Relaxed surfaces of NaBaCa (P4/nmm)

Miller indices refer to the conventional cell with roughly a = 4.5 Å, c = 13.7 Å. A slab's termination, or an adsorbate's site, needn't be the most stable one. Unless it was free, the lattice is the bulk crystal's, which may come from another functional.

A (103) slab (8 Ba, 8 Ca and 8 Na atoms, net moment 0.2 μB), relaxed in r2SCAN+rVV10:
24
Lattice="4.5502 0 0 0 19.5718 0 0 0 26.031" pbc="T T F"
Ca 3.413 9.583 7.925
Na 1.138 19.118 8.018
Ba 3.413 3.001 8.137
Ba 1.138 13.11 8.124
Ca 1.138 6.484 8.27
Na 3.413 16.443 8.581
Ca 3.413 6.618 11.193
Ba 1.138 10.021 11.278
Na 1.138 16.19 11.316
Ba 3.413 0.066 11.408
Ca 1.138 3.601 11.512
Na 3.413 13.438 11.579
Ca 3.413 3.277 14.519
Na 1.138 13.012 14.452
Ba 1.138 6.812 14.623
Na 3.413 10.26 14.715
Ca 1.138 0.26 14.838
Ba 3.413 16.429 14.753
Na 1.138 10.007 17.45
Ca 3.413 0.394 17.761
Ba 1.138 3.877 17.894
Ba 3.413 13.339 17.907
Na 3.413 7.331 18.013
Ca 1.138 16.867 18.106

A (110) slab (8 Ba, 8 Ca and 8 Na atoms, net moment 0.3 μB), relaxed in r2SCAN+rVV10:
24
Lattice="6.4349 0 0 0 14.0258 0 0 0 25.4523" pbc="T T F"
Ba 3.217 3.455 7.831
Ba 0 10.571 7.831
Na 0 0.903 7.931
Na 3.217 13.123 7.931
Ca 0 6.033 8.124
Ca 3.217 7.993 8.124
Na 3.217 0.857 11.072
Ba 0 3.361 11.112
Ca 3.217 5.954 11.146
Ca 0 8.072 11.146
Ba 3.217 10.665 11.112
Na 0 13.169 11.072
Ba 3.217 3.361 14.341
Ca 0 5.954 14.306
Ca 3.217 8.072 14.306
Ba 0 10.665 14.341
Na 0 0.857 14.381
Na 3.217 13.169 14.381
Ca 3.217 6.033 17.328
Ca 0 7.993 17.328
Na 3.217 0.903 17.522
Na 0 13.123 17.522
Ba 0 3.455 17.622
Ba 3.217 10.571 17.622

A (001) slab (2 Ba, 2 Ca and 2 Na atoms, net moment 0.1 μB), relaxed in r2SCAN+rVV10:
6
Lattice="4.5502 0 0 0 4.5502 0 0 0 28.1314" pbc="T T F"
Na 3.413 3.413 7.711
Ba 1.138 1.138 10.426
Ca 3.413 3.413 13.101
Ca 1.138 1.138 15.03
Ba 3.413 3.413 17.705
Na 1.138 1.138 20.42

A (101) slab (6 Ba, 6 Ca and 6 Na atoms, net moment 0.9 μB), relaxed in r2SCAN+rVV10:
18
Lattice="4.5502 0 0 0 14.7454 0 0 0 27.2177" pbc="T T F"
Na 3.413 12.911 7.843
Ca 1.138 5.564 8.15
Ba 3.413 2.233 9.168
Ba 1.138 9.69 9.217
Na 1.138 13.763 10.533
Ca 3.413 6.617 10.911
Ca 1.138 3.92 12.198
Na 3.413 11.448 12.184
Ba 3.413 0.709 13.51
Ba 1.138 8.42 13.707
Ca 3.413 5.209 15.02
Na 1.138 12.427 15.034
Ca 1.138 2.512 16.306
Na 3.413 10.111 16.684
Ba 1.138 6.896 18.05
Ba 3.413 14.184 18.001
Ca 3.413 3.565 19.068
Na 1.138 10.964 19.375

A (221) slab (22 Ba, 22 Ca and 22 Na atoms, net moment 3.9 μB), relaxed in r2SCAN+rVV10:
66
Lattice="6.4349 0 0 3.2174 28.2354 0 0 0 33.1876" pbc="T T F"
Na 6.359 0.33 8.176
Ba 3.156 3.218 8.152
Ca 6.379 5.766 8.757
Ca 3.174 7.717 8.922
Ba 6.386 10.285 8.94
Na 3.182 12.853 9.349
Na 6.415 14.667 9.483
Ba 3.214 17.256 9.701
Ca 6.424 19.797 10.12
Ba 6.445 24.325 10.356
Ca 3.216 21.716 10.468
Na 3.198 0.254 10.904
Na 3.213 26.695 11.155
Ba 6.401 2.684 11.407
Ca 3.188 5.327 11.699
Ca 6.415 7.479 11.982
Ba 3.197 10.051 12.251
Na 6.412 12.526 12.392
Na 3.193 14.317 12.653
Ba 6.414 16.817 12.913
Ca 3.198 19.354 13.294
Ca 6.426 21.447 13.391
Ba 3.213 23.877 13.901
Na 6.427 26.38 13.928
Na 3.215 28.07 14.441
Ba 3.199 2.419 14.574
Ca 6.378 5.064 14.843
Ca 3.155 7.017 15.082
Ba 6.413 9.645 15.432
Na 3.215 12.252 15.773
Na 6.432 13.908 15.753
Ba 3.217 16.428 16.173
Ca 6.436 19.077 16.383
Ca 3.216 20.894 16.804
Ba 6.435 23.542 17.014
Na 3.22 26.062 17.435
Na 6.438 27.718 17.415
Ba 6.457 2.089 17.755
Ca 3.28 4.717 18.105
Ca 6.492 6.671 18.345
Ba 3.236 9.315 18.614
Na 6.438 11.9 18.746
Na 3.226 13.59 19.259
Ba 6.439 16.093 19.286
Ca 3.227 18.523 19.796
Ca 6.454 20.616 19.893
Ba 3.238 23.153 20.274
Na 6.459 25.653 20.535
Na 3.24 27.444 20.796
Ba 3.238 1.684 20.936
Ca 6.455 4.255 21.206
Ca 3.247 6.408 21.489
Ba 6.468 9.051 21.78
Na 6.439 13.275 22.033
Na 3.237 11.48 22.284
Ca 6.436 18.254 22.719
Ba 3.207 15.645 22.831
Ca 3.228 20.173 23.068
Ba 6.439 22.714 23.487
Na 3.237 25.303 23.705
Na 6.47 27.117 23.839
Ba 6.484 1.45 24.247
Ca 3.261 4.017 24.266
Ca 6.491 5.969 24.43
Ba 3.279 8.516 25.036
Na 6.511 11.405 25.012

A (102) slab (6 Ba, 6 Ca and 6 Na atoms, net moment 0.9 μB), relaxed in r2SCAN+rVV10 with the first 8 atoms held:
18
Lattice="4.5502 0 0 0 16.7194 0 0 0 26.3965" pbc="T T F"
Ca 3.413 4.838 10.862
Ca 1.138 1.975 11.717
Ba 3.413 15.258 12.2
Na 1.138 11.858 12.705
Na 3.413 9.198 13.691
Ba 1.138 5.797 14.197
Ca 3.413 2.361 14.679
Ca 1.138 16.218 15.534
Ca 1.138 4.685 7.932
Ba 3.413 1.2 8.383
Na 1.138 14.423 8.929
Na 3.413 11.741 9.908
Ba 1.138 8.26 10.313
Ba 3.413 12.795 16.083
Na 1.138 9.314 16.488
Na 3.413 6.633 17.467
Ba 1.138 3.136 18.014
Ca 3.413 16.37 18.465

A (111) slab (8 Ba, 8 Ca and 8 Na atoms, net moment 1.5 μB), relaxed in r2SCAN+rVV10 with the first 8 atoms held:
24
Lattice="6.4349 0 0 3.2174 14.3901 0 0 0 27.9651" pbc="T T F"
Ca 3.217 4.813 12.198
Ca 6.435 6.7 12.631
Ba 3.217 9.253 13.217
Na 6.435 11.766 13.793
Na 3.217 13.417 14.172
Ba 3.217 1.54 14.748
Ca 6.435 4.093 15.334
Ca 3.217 5.98 15.767
Na 6.428 0.34 8.113
Ba 3.219 3.029 8.504
Ca 6.426 5.501 9.199
Ca 3.209 7.409 9.623
Ba 6.447 9.97 10.003
Na 3.239 12.386 10.752
Na 6.453 14.157 10.937
Ba 6.436 2.223 11.634
Ba 6.434 8.57 16.331
Na 3.2 11.027 17.028
Na 6.413 12.797 17.213
Ba 6.423 0.823 17.962
Ca 3.226 3.385 18.343
Ca 6.444 5.292 18.766
Ba 3.216 7.764 19.461
Na 6.441 10.453 19.852

A (322) slab (18 Ba, 18 Ca and 18 Na atoms, net moment 0.1 μB), relaxed in r2SCAN+rVV10:
54
Lattice="14.7454 0 0 4.2123 15.8558 0 0 0 26.6574" pbc="T T F"
Ba 13.816 15.181 8.101
Na 15.735 11.368 8.245
Ca 7.981 3.177 8.502
Ba 5.274 10.831 8.616
Na 12.574 2.073 8.655
Na 18 14.433 8.837
Ca 6.816 6.843 9.045
Ba 11.041 5.879 9.233
Ba 2.475 1.123 9.562
Ca 9.328 9.558 9.907
Na 14.919 4.596 9.999
Ca 8.436 13.254 9.954
Na 14.022 8.426 10.209
Ca 6.657 0.188 10.682
Ba 3.16 7.333 10.778
Ba 12.467 12.078 10.798
Ca 5.349 3.779 11.15
Na 16.541 11.007 11.546
Ba 9.939 2.222 11.699
Na 15.691 14.41 11.663
Na 13.917 1.217 12.076
Ca 6.492 9.427 12.237
Ca 8.314 5.928 12.315
Ba 5.1 13.387 12.302
Na 12.823 4.724 12.905
Ca 4.074 0.098 13.249
Ba 11.344 8.441 13.189
Ca 9.267 12.027 13.409
Ba 1.997 3.684 13.468
Na 15.264 7.401 13.752
Ca 5.027 6.197 14.342
Ca 6.849 2.698 14.42
Ba 12.453 14.594 14.355
Na 14.169 10.908 14.581
Ba 3.402 9.903 14.958
Na 16.607 13.571 14.995
Na 11.546 1.118 15.112
Ca 7.992 8.346 15.508
Ba 0.874 0.047 15.86
Ba 10.181 4.792 15.879
Ca 6.684 11.937 15.975
Na 14.064 3.699 16.449
Na 13.168 7.529 16.658
Ca 9.118 14.727 16.703
Ca 4.013 2.567 16.75
Ba 10.866 11.002 17.096
Ba 2.3 6.246 17.425
Ca 6.525 5.282 17.612
Na 14.299 13.548 17.82
Ba 8.068 1.294 18.042
Na 15.512 10.052 18.003
Ca 5.36 8.948 18.156
Na 12.352 0.756 18.412
Ba 3.737 12.8 18.556

A (211) slab (12 Ba, 12 Ca and 12 Na atoms, net moment 2.1 μB), relaxed in r2SCAN+rVV10:
36
Lattice="10.1745 0 0 -4.0698 14.1726 0 0 0 27.1539" pbc="T T F"
Na 2.188 1.126 7.987
Ca 5.433 8.299 8.181
Ba 5.473 4.014 8.507
Ba -1.417 10.956 8.48
Na 1.4 14.022 9.163
Ca -1.591 6.632 9.431
Na 8.787 1.709 9.615
Ca 1.768 8.538 10.078
Ba 4.624 11.579 10.363
Ba 1.63 4.23 10.652
Na 1.571 0.008 11.241
Ca 4.805 6.774 11.457
Na 4.577 1.851 11.983
Ca -2.576 9.176 11.969
Ba 0.551 11.756 12.452
Ba 7.705 4.31 12.574
Na 7.634 0.242 13.039
Ca 0.435 7.172 13.29
Ca 3.635 9.338 13.864
Na 0.505 2.095 14.115
Ba 6.539 12.2 14.58
Ba 3.519 4.754 14.702
Na 3.563 0.486 15.171
Ca 6.645 7.334 15.185
Ca -0.735 9.736 15.697
Na 6.568 2.329 15.913
Ba 2.439 12.28 16.502
Ba -0.554 4.931 16.791
Ca 2.301 7.972 17.076
Na 9.527 0.628 17.539
Ca 5.66 9.878 17.723
Na 2.669 2.488 17.991
Ba -1.403 12.496 18.647
Ba 5.486 5.554 18.674
Ca -1.364 8.211 18.973
Na 5.951 1.211 19.167

A (203) slab (12 Ba, 12 Ca and 12 Na atoms, net moment 1.1 μB), relaxed in r2SCAN+rVV10:
36
Lattice="4.5502 0 0 0 31.1965 0 0 0 28.8157" pbc="T T F"
Na 3.413 10.455 7.876
Ba 1.138 7.118 8.846
Ca 1.138 17.667 9.009
Ca 3.413 3.707 9.716
Ba 3.413 14.256 9.769
Na 3.413 24.985 9.909
Na 1.138 10.881 10.725
Ba 1.138 21.586 10.688
Ca 1.138 0.857 10.858
Ca 3.413 18.286 11.9
Ba 3.413 28.75 11.913
Na 3.413 8.349 12.074
Ba 1.138 5.011 12.799
Na 1.138 25.404 12.766
Ca 1.138 15.505 12.959
Ca 3.413 1.672 13.728
Ba 3.413 12.153 13.883
Na 3.413 22.943 13.904
Na 1.138 8.92 14.911
Ba 1.138 19.71 14.933
Ca 1.138 30.191 15.088
Ca 3.413 16.357 15.857
Na 3.413 6.458 16.05
Ba 3.413 26.852 16.017
Na 1.138 23.513 16.742
Ba 1.138 3.113 16.902
Ca 1.138 13.577 16.915
Ca 3.413 31.006 17.957
Ba 3.413 10.276 18.128
Na 3.413 20.981 18.091
Na 1.138 6.877 18.906
Ba 1.138 17.606 19.047
Ca 1.138 28.155 19.1
Ca 3.413 14.196 19.807
Ba 3.413 24.744 19.97
Na 1.138 21.407 20.939

A (102) slab (6 Ba, 6 Ca and 6 Na atoms, net moment 0.1 μB), relaxed in r2SCAN+rVV10:
18
Lattice="4.5502 0 0 0 16.7194 0 0 0 26.265" pbc="T T F"
Na 3.413 9.081 7.814
Ba 1.138 5.707 8.412
Ca 3.413 2.277 9.066
Ba 3.413 12.612 10.014
Ca 1.138 16.048 10.033
Na 1.138 9.259 10.713
Na 3.413 6.672 11.713
Ba 1.138 3.314 12.237
Ca 3.413 16.66 12.975
Ca 1.138 13.685 13.29
Ba 3.413 10.312 14.028
Na 1.138 6.953 14.552
Na 3.413 4.367 15.552
Ca 3.413 14.297 16.232
Ba 1.138 1.014 16.251
Ca 1.138 11.348 17.199
Ba 3.413 7.918 17.853
Na 1.138 4.545 18.451

A (102) slab (10 Ba, 10 Ca and 10 Na atoms, net moment 1.2 μB), relaxed in r2SCAN+rVV10:
30
Lattice="4.5502 0 0 0 16.7194 0 0 0 33.8991" pbc="T T F"
Na 3.413 9.069 7.842
Ba 1.138 5.713 8.468
Ca 3.413 2.229 9.055
Ca 1.138 15.899 9.617
Ba 3.413 12.545 10.249
Na 1.138 9.17 10.748
Na 3.413 6.668 11.786
Ba 1.138 3.301 12.23
Ca 3.413 16.553 12.507
Ca 1.138 13.726 13.517
Ba 3.413 10.29 14.034
Na 1.138 6.925 14.657
Na 3.413 4.249 15.556
Ba 1.138 0.803 15.899
Ca 3.413 14.135 16.535
Ca 1.138 11.257 17.364
Ba 3.413 7.869 18
Na 1.138 4.423 18.343
Na 3.413 1.748 19.242
Ba 1.138 15.101 19.865
Ca 3.413 11.666 20.383
Ca 1.138 8.839 21.392
Ba 3.413 5.372 21.669
Na 1.138 2.004 22.113
Na 3.413 16.222 23.152
Ba 1.138 12.847 23.65
Ca 3.413 9.493 24.282
Ca 1.138 6.443 24.844
Ba 3.413 2.959 25.432
Na 1.138 16.323 26.057

A (210) slab (24 Ba, 24 Ca and 24 Na atoms, net moment 4.1 μB), relaxed in r2SCAN+rVV10:
72
Lattice="10.1745 0 0 0 28.0515 0 0 0 28.0093" pbc="T T F"
Ba 1.877 24.593 7.84
Na 1.445 0.801 8.092
Ca 1.406 20.297 8.106
Ba 4.629 3.658 8.847
Na 4.158 12.756 8.859
Ba 4.745 17.574 8.872
Na 4.73 27.482 8.919
Ca 4.332 8.005 9.235
Ca 4.606 21.795 9.289
Na 7.966 0.939 9.473
Ba 7.773 24.506 9.672
Ca 8.014 20.216 9.919
Ba 7.71 10.472 9.967
Na 7.375 14.636 10.073
Ca 7.504 6.248 10.387
Na 0.625 13.08 10.811
Ba 0.503 17.254 10.78
Ba 0.593 3.606 10.95
Na 0.506 27.145 11.014
Ca 0.772 7.862 11.129
Ca 0.863 22.269 11.063
Ba 3.814 24.868 11.798
Na 3.519 1.029 11.939
Na 3.674 14.892 11.994
Ca 3.417 19.745 12.117
Ca 3.899 5.901 12.191
Ba 3.536 10.702 12.183
Na 6.804 27.264 12.674
Ba 6.781 3.141 12.889
Ba 6.712 17.491 12.922
Ca 6.52 21.959 12.894
Na 6.645 13.032 13.118
Ca 6.512 8.322 13.281
Na 9.577 14.813 13.88
Ca 9.863 20.055 13.886
Ba 9.752 10.601 14.027
Ba 9.579 24.627 13.982
Na 9.754 0.788 14.129
Ca 9.468 6.029 14.124
Ca 2.645 22.348 14.728
Na 2.512 27.057 14.892
Ba 2.445 3.466 15.088
Ca 2.637 7.934 15.115
Ba 2.376 17.167 15.121
Na 2.353 13.238 15.335
Ca 5.258 19.926 15.819
Ba 5.621 24.728 15.827
Ca 5.74 5.719 15.892
Na 5.483 0.866 16.015
Na 5.638 15.055 16.07
Ba 5.343 10.842 16.212
Ca 8.294 8.243 16.946
Ca 8.385 21.888 16.88
Na 8.651 13.119 16.995
Ba 8.564 17.632 17.06
Ba 8.654 3.228 17.229
Na 8.532 27.106 17.198
Ca 1.653 20.274 17.623
Na 1.782 0.611 17.937
Ba 1.447 24.498 18.042
Ca 1.143 6.19 18.09
Ba 1.384 10.48 18.338
Na 1.191 14.965 18.536
Ca 4.551 7.769 18.721
Ca 4.825 22.031 18.775
Ba 4.412 3.548 19.138
Na 4.427 13.457 19.09
Ba 4.528 17.683 19.163
Na 4.999 26.782 19.15
Ca 7.751 6.271 19.903
Na 7.712 14.826 19.917
Ba 7.28 10.567 20.169

A (212) slab (12 Ba, 12 Ca and 12 Na atoms, net moment 0.5 μB), relaxed in r2SCAN+rVV10 with the first 14 atoms held:
36
Lattice="10.1745 0 0 2.0349 14.6043 0 0 0 27.0881" pbc="T T F"
Ca 10.683 8.215 11.371
Ca 3.561 10.358 11.809
Ba 6.613 13.158 12.056
Na 7.631 1.313 12.314
Na 0.509 3.224 12.819
Ba 3.561 5.983 13.078
Ca 6.613 8.782 13.325
Ca 9.666 10.925 13.763
Ba 2.544 13.725 14.01
Na 3.561 1.88 14.269
Na 6.613 3.791 14.774
Ba 9.666 6.55 15.032
Ca 2.544 9.35 15.28
Ca 5.596 11.492 15.717
Ca 11.351 9.101 7.959
Ba 4.388 11.872 8.137
Na 5.363 0.142 8.457
Na 8.586 2.03 8.954
Ba 1.52 4.844 9.119
Ca 4.381 7.706 9.462
Ca 7.649 9.774 9.878
Ba 10.661 12.558 10.095
Na 1.589 0.73 10.309
Na 4.647 2.756 10.823
Ba 7.632 5.471 11.003
Ba 8.647 14.237 16.085
Na 9.597 2.347 16.265
Na 2.481 4.374 16.779
Ba 5.618 7.15 16.993
Ca 8.63 9.934 17.21
Ca 1.724 12.002 17.626
Ba 2.55 0.26 17.969
Na 5.658 3.074 18.134
Na 8.881 4.962 18.632
Ba 1.717 7.836 18.951
Ca 4.928 10.607 19.129

A (104) slab (8 Ba, 8 Ca and 8 Na atoms, net moment 0.1 μB), relaxed in r2SCAN+rVV10 with the first 9 atoms held:
24
Lattice="4.5502 0 0 0 22.9779 0 0 0 26.3033" pbc="T T F"
Ba 3.413 22.365 11.33
Ca 1.138 2.789 12.017
Ca 3.413 5.773 12.162
Ba 1.138 9.174 12.848
Na 3.413 12.549 13.501
Na 1.138 15.386 13.455
Ba 3.413 18.761 14.108
Ca 1.138 22.163 14.794
Ca 3.413 2.168 14.939
Na 1.138 22.239 7.92
Na 3.413 19.368 8.119
Ba 3.413 2.767 8.605
Ca 1.138 6.178 9.234
Ca 3.413 9.295 9.472
Ba 1.138 12.795 10.089
Na 3.413 16.211 10.676
Na 1.138 19.015 10.76
Ba 1.138 5.569 15.59
Na 1.138 11.802 16.153
Na 3.413 9.032 16.33
Ba 3.413 15.187 16.893
Ca 1.138 18.593 17.508
Ca 3.413 21.641 17.698
Ba 1.138 2.045 18.27

A (213) slab (12 Ba, 12 Ca and 12 Na atoms, net moment 0.7 μB), relaxed in r2SCAN+rVV10 with the first 12 atoms held:
36
Lattice="10.1745 0 0 -2.0349 15.2967 0 0 0 25.3858" pbc="T T F"
Na 1.526 1.456 11.632
Ca 0.509 8.994 11.68
Ba 6.613 13.984 11.727
Ba 7.631 6.186 11.793
Ca 3.561 11.175 11.84
Na 4.579 3.416 11.888
Na 7.631 2.269 13.497
Ca 6.613 9.806 13.546
Ba 2.544 14.796 13.593
Ba 3.561 6.998 13.658
Ca -0.509 11.987 13.706
Na 0.509 4.228 13.754
Ba 4.692 12.144 7.974
Na 7.427 15.204 7.979
Ba 5.557 4.442 8.137
Na 2.443 1.809 8.198
Ca 8.353 7.472 8.167
Ca 1.425 9.535 8.251
Na 5.707 0.578 9.728
Ba 1.518 5.468 9.821
Ca 4.71 8.231 9.79
Ba 0.553 13.267 9.845
Na 8.725 2.705 10.021
Ca 7.758 10.547 10.094
Ca 2.416 10.435 15.292
Na 3.485 2.98 15.364
Ba -0.553 7.714 15.541
Ba 0.516 0.216 15.565
Ca 5.465 12.75 15.596
Na 6.502 5.106 15.658
Ca -1.425 11.446 17.135
Ba 6.652 1.243 17.249
Na -0.408 3.876 17.188
Ca 1.821 13.51 17.219
Na 2.747 5.778 17.407
Ba 5.483 8.837 17.412

A (210) slab (18 Ba, 18 Ca and 18 Na atoms, net moment 3.1 μB), relaxed in r2SCAN+rVV10:
54
Lattice="10.1745 0 0 0 14.0258 0 0 0 33.0966" pbc="T T F"
Na 1.28 1.052 7.904
Ba 1.745 10.484 8.016
Ca 1.373 6.156 8.166
Ba 4.583 3.553 8.989
Na 4.554 13.3 8.969
Ca 4.572 7.738 9.234
Na 7.872 0.95 9.587
Ca 7.944 6.047 9.844
Ba 7.68 10.456 9.761
Na 0.574 13.103 10.965
Ba 0.618 3.365 11.111
Ca 0.655 8.096 11.2
Na 3.629 0.865 11.953
Ba 3.747 10.627 12.023
Ca 3.498 5.95 12.281
Na 6.744 13.271 12.665
Ba 6.674 3.449 12.93
Ca 6.755 7.863 12.913
Ba 9.581 10.696 14.013
Na 9.647 0.838 14.134
Ca 9.863 5.912 14.078
Na 2.575 13.117 14.969
Ba 2.648 3.2 15.082
Ca 2.463 8.187 15.138
Na 5.695 0.737 15.845
Ba 5.685 10.603 15.997
Ca 5.497 6.075 16.055
Ca 8.747 7.951 17.041
Ba 8.559 3.422 17.1
Na 8.549 13.289 17.251
Ca 1.607 5.839 17.959
Ba 1.421 10.825 18.014
Na 1.495 0.909 18.127
Ca 4.381 8.114 19.019
Na 4.597 13.188 18.963
Ba 4.664 3.33 19.083
Ca 7.489 6.163 20.184
Ba 7.57 10.577 20.166
Na 7.501 0.755 20.431
Ca 0.572 8.076 20.815
Ba 0.323 3.399 21.073
Na 0.441 13.161 21.143
Ca 3.414 5.93 21.897
Ba 3.452 10.661 21.985
Na 3.495 0.923 22.132
Ba 6.564 3.569 23.336
Ca 6.301 7.979 23.253
Na 6.372 13.076 23.51
Ca 9.672 6.288 23.862
Na 9.69 0.726 24.127
Ba 9.662 10.473 24.108
Ca 2.697 7.87 24.93
Ba 2.325 3.542 25.081
Na 2.79 12.974 25.193

A (201) slab (16 Ba, 16 Ca and 16 Na atoms, net moment 3.3 μB), relaxed in r2SCAN+rVV10:
48
Lattice="4.5502 0 0 0 28.4182 0 0 0 34.0371" pbc="T T F"
Na 3.413 12.643 7.847
Ba 3.413 17.022 8.71
Ca 1.138 5.128 9.124
Ba 1.138 9.442 9.512
Ca 3.413 21.341 9.534
Na 3.413 25.85 9.736
Na 1.138 13.857 10.297
Ba 3.413 1.939 10.593
Ca 1.138 19.033 11.496
Ca 3.413 6.651 11.675
Na 3.413 11.635 12.128
Ba 1.138 23.525 12.218
Na 1.138 27.6 12.596
Ba 3.413 15.932 13.012
Ca 1.138 4.119 13.235
Ca 3.413 20.647 13.955
Ba 1.138 8.852 14.177
Na 1.138 12.979 14.737
Na 3.413 25.669 14.798
Ba 3.413 1.394 15.376
Ca 1.138 18.189 15.695
Ca 3.413 5.781 15.866
Ba 1.138 22.733 16.622
Na 3.413 10.99 16.793
Na 1.138 26.901 17.244
Ba 3.413 15.159 17.415
Ca 1.138 3.692 18.171
Ca 3.413 19.702 18.342
Ba 1.138 8.08 18.661
Na 1.138 12.222 19.239
Na 3.413 24.913 19.3
Ba 3.413 0.621 19.86
Ca 1.138 17.245 20.082
Ca 3.413 5.354 20.802
Ba 1.138 21.96 21.025
Na 3.413 10.292 21.441
Ba 3.413 14.367 21.819
Na 1.138 26.256 21.909
Ca 1.138 2.823 22.362
Ca 3.413 18.858 22.541
Ba 1.138 7.534 23.444
Na 3.413 24.035 23.74
Na 1.138 12.042 24.301
Ba 3.413 0.032 24.525
Ca 1.138 16.55 24.503
Ca 3.413 4.346 24.913
Ba 1.138 20.87 25.327
Na 1.138 25.249 26.19

A (302) slab (16 Ba, 16 Ca and 16 Na atoms, net moment 1.7 μB), relaxed in r2SCAN+rVV10 with the first 20 atoms held:
48
Lattice="4.5502 0 0 0 43.0501 0 0 0 28.7589" pbc="T T F"
Na 1.138 41.714 11.964
Na 3.413 11.198 12.347
Ba 1.138 22.868 12.544
Ca 3.413 34.497 12.731
Ca 1.138 3.744 13.063
Ba 3.413 15.373 13.25
Na 1.138 27.043 13.447
Na 3.413 39.577 13.83
Ba 1.138 8.197 14.026
Ca 3.413 19.826 14.213
Ca 1.138 32.124 14.545
Ba 3.413 0.702 14.733
Na 1.138 12.373 14.929
Na 3.413 24.906 15.312
Ba 1.138 36.577 15.509
Ca 3.413 5.155 15.696
Ca 1.138 17.453 16.028
Ba 3.413 29.082 16.215
Na 1.138 40.752 16.412
Na 3.413 10.236 16.795
Na 3.413 12.327 7.83
Ca 1.138 4.939 8.743
Ba 3.413 16.448 8.835
Na 3.413 40.611 9.354
Ba 1.138 9.183 9.494
Ca 3.413 20.702 9.832
Ca 1.138 33.226 10.083
Ba 3.413 1.749 10.26
Na 1.138 13.39 10.442
Na 3.413 25.719 10.545
Ba 1.138 37.506 10.961
Ca 3.413 6.215 11.386
Ca 1.138 18.346 11.68
Ba 3.413 30.065 11.694
Ba 1.138 21.885 17.065
Ca 3.413 33.604 17.079
Ca 1.138 2.685 17.373
Ba 3.413 14.444 17.797
Na 1.138 26.231 18.214
Na 3.413 38.56 18.317
Ba 1.138 7.151 18.499
Ca 3.413 18.723 18.676
Ca 1.138 31.248 18.927
Ba 3.413 42.767 19.265
Na 1.138 11.339 19.405
Ba 1.138 35.502 19.924
Ca 3.413 3.96 20.016
Na 1.138 39.622 20.929

A (312) slab (16 Ba, 16 Ca and 16 Na atoms, net moment 1.2 μB), relaxed in r2SCAN+rVV10 with the first 20 atoms held:
48
Lattice="14.3889 0 0 5.7555 14.3179 0 0 0 27.4653" pbc="T T F"
Ba 10.792 4.801 11.635
Ba 13.669 12.12 11.602
Ca 6.475 9.553 12.129
Na 3.597 2.276 12.153
Na 10.792 0.616 12.493
Ca 13.669 7.657 12.518
Ba 6.475 5.09 13.044
Ba 9.353 12.409 13.011
Ca 16.547 9.842 13.538
Na 13.669 2.565 13.562
Na 6.475 0.905 13.903
Ca 9.353 7.946 13.927
Ba 19.425 12.698 14.421
Ba 16.547 5.379 14.454
Ca 12.231 10.132 14.948
Na 9.353 2.854 14.972
Na 2.158 1.195 15.312
Ca 5.036 8.235 15.337
Ba 15.108 12.987 15.831
Ba 12.231 5.669 15.863
Na 1.673 1.295 7.951
Ca 4.641 8.43 8.093
Ba 7.788 11.341 8.717
Ba 4.872 4.221 8.762
Na 12.23 1.622 9.233
Ca 15.151 8.797 9.396
Na 10.591 14.307 9.602
Ca 7.759 7.053 9.745
Ba 15.077 4.588 10.168
Ba 17.975 11.806 10.169
Na 7.963 2.022 10.575
Ca 10.885 9.196 10.681
Na 0.716 0.275 11.108
Ca 3.604 7.279 11.296
Ca 7.907 10.51 16.169
Na 5.04 3.196 16.357
Ca 15.015 8.592 16.785
Na 12.181 1.448 16.89
Ba 7.925 5.982 17.296
Ba 10.823 13.2 17.297
Ca 18.14 10.735 17.72
Na 15.309 3.482 17.864
Ca 10.748 8.992 18.07
Na 7.914 1.848 18.232
Ba 3.723 6.447 18.748
Ba 6.639 13.567 18.703
Ca 6.87 9.358 19.373
Na 4.083 2.175 19.514
